Relaxed structures: La0.5Bi0.5AlO3/NaSbO3 on LaAlO3(001)

Each layer is strained to the substrate's lattice, and an alloy is one ordered cell. In a superlattice, the layers' middles were held while the interfaces relaxed.

Bulk La0.5Bi0.5AlO3, strained in its (001) plane, started from a⁻a⁻c⁻ tilts (La0.5Bi0.5AlO3), relaxed in r2SCAN:
{"group": "P2/c", "cell": {"a": 5.363, "b": 5.363, "c": 7.583, "beta": 90.33}, "sites": [["Al", "2c", 0, 0.5, 0], ["Al", "2d", 0.5, 0, 0], ["Bi", "2e", 0, 0.0207, 0.75], ["La", "2f", 0.5, 0.4972, 0.25], ["O", "2e", 0, 0.4589, 0.75], ["O", "2f", 0.5, 0.0276, 0.75], ["O", "4g", 0.2161, 0.2167, 0.0139], ["O", "4g", 0.2832, 0.2843, 0.4875]]}

A superlattice of the two layers (11 Al, 6 Bi, 5 La, 13 Na, 72 O and 13 Sb atoms), relaxed in r2SCAN:
120
Lattice="5.363 0 0 0 5.363 0 0 0 45.8944" pbc="T T T"
O 3.906 1.239 0.28
O 4.208 3.93 0.287
O 0.239 0.14 1.886
Bi 5.357 2.438 1.888
O 2.396 2.707 1.899
La 2.679 5.326 1.955
O 4.043 1.377 3.625
O 3.964 4.081 3.64
Al 5.36 0.002 3.789
Al 2.687 2.697 3.836
O 1.394 1.304 3.962
O 1.312 4.001 3.993
La 2.669 0.062 5.682
O 2.96 2.698 5.697
Bi 5.357 2.898 5.707
O 5.133 5.252 5.687
O 1.258 1.424 7.38
O 1.427 4.113 7.386
Al 0 0 7.569
Al 2.682 2.682 7.569
O 3.936 1.25 7.752
O 4.105 3.939 7.757
O 0.241 0.114 9.461
Bi 0.027 2.466 9.461
O 2.39 2.674 9.461
La 2.709 5.282 9.461
O 3.936 1.25 11.17
O 4.105 3.939 11.165
Al 0 0 11.353
Al 2.682 2.682 11.353
O 1.258 1.424 11.542
O 1.427 4.113 11.536
La 2.654 0.081 13.245
O 2.973 2.689 13.245
Bi 5.336 2.897 13.245
O 5.122 5.249 13.245
O 1.262 1.416 14.945
O 1.413 4.101 14.938
Al 2.679 2.688 15.134
Al 5.36 5.354 15.133
O 3.941 1.257 15.318
O 4.088 3.954 15.306
O 0.241 0.103 17.015
Bi 0.013 2.454 16.964
O 2.408 2.696 17.015
La 2.704 5.284 17.059
O 3.969 1.297 18.687
O 4.141 3.914 18.735
Al 0.007 0.028 18.923
Al 2.669 2.679 18.908
O 1.216 1.471 19.044
O 1.414 4.117 19.097
Bi 5.352 2.863 20.465
Na 2.661 0.121 20.634
O 3.002 2.588 20.826
O 5.005 5.283 20.833
O 1.633 4.306 22.413
O 1.04 1.636 22.483
Sb 2.686 2.676 22.765
Sb 5.361 5.361 22.767
O 3.739 1.062 23.107
O 4.326 3.725 23.069
O 0.459 0.113 24.689
Na 5.337 2.47 24.695
O 2.231 2.823 24.688
Na 2.712 5.157 24.696
O 3.746 1.074 26.266
O 4.303 3.754 26.267
Sb 0.001 0.001 26.615
Sb 2.685 2.685 26.614
O 1.061 1.617 26.945
O 1.623 4.297 26.956
Na 2.648 0.213 28.543
O 3.145 2.554 28.535
Na 0.036 2.893 28.54
O 4.901 5.238 28.534
O 1.06 1.614 30.12
O 1.622 4.295 30.12
Sb 0 0 30.46
Sb 2.682 2.682 30.46
O 3.741 1.068 30.8
O 4.303 3.749 30.8
O 0.457 0.125 32.39
Na 5.33 2.472 32.39
O 2.224 2.807 32.39
Na 2.715 5.154 32.39
O 3.741 1.068 33.979
O 4.303 3.749 33.979
Sb 0 0 34.319
Sb 2.682 2.682 34.319
O 1.06 1.614 34.659
O 1.622 4.295 34.659
Na 2.648 0.209 36.248
O 3.139 2.556 36.248
Na 0.033 2.891 36.248
O 4.906 5.238 36.248
O 1.06 1.609 37.821
O 1.614 4.294 37.819
Sb 5.361 0.001 38.181
Sb 2.676 2.684 38.161
O 3.738 1.074 38.51
O 4.296 3.752 38.51
O 0.457 0.131 40.105
Na 5.314 2.467 40.097
O 2.195 2.819 40.069
Na 2.711 5.16 40.092
O 3.735 1.081 41.662
O 4.289 3.76 41.664
Sb 5.352 0.006 42.05
Sb 2.669 2.688 41.97
O 1.062 1.629 42.358
O 1.623 4.295 42.358
Na 2.665 0.181 43.943
O 3.13 2.567 43.897
Na 0.032 2.881 43.972
O 4.965 5.278 43.953
Al 0 0.014 45.727
O 1.092 1.605 45.729
O 1.569 4.341 45.695
Sb 2.684 2.75 45.76
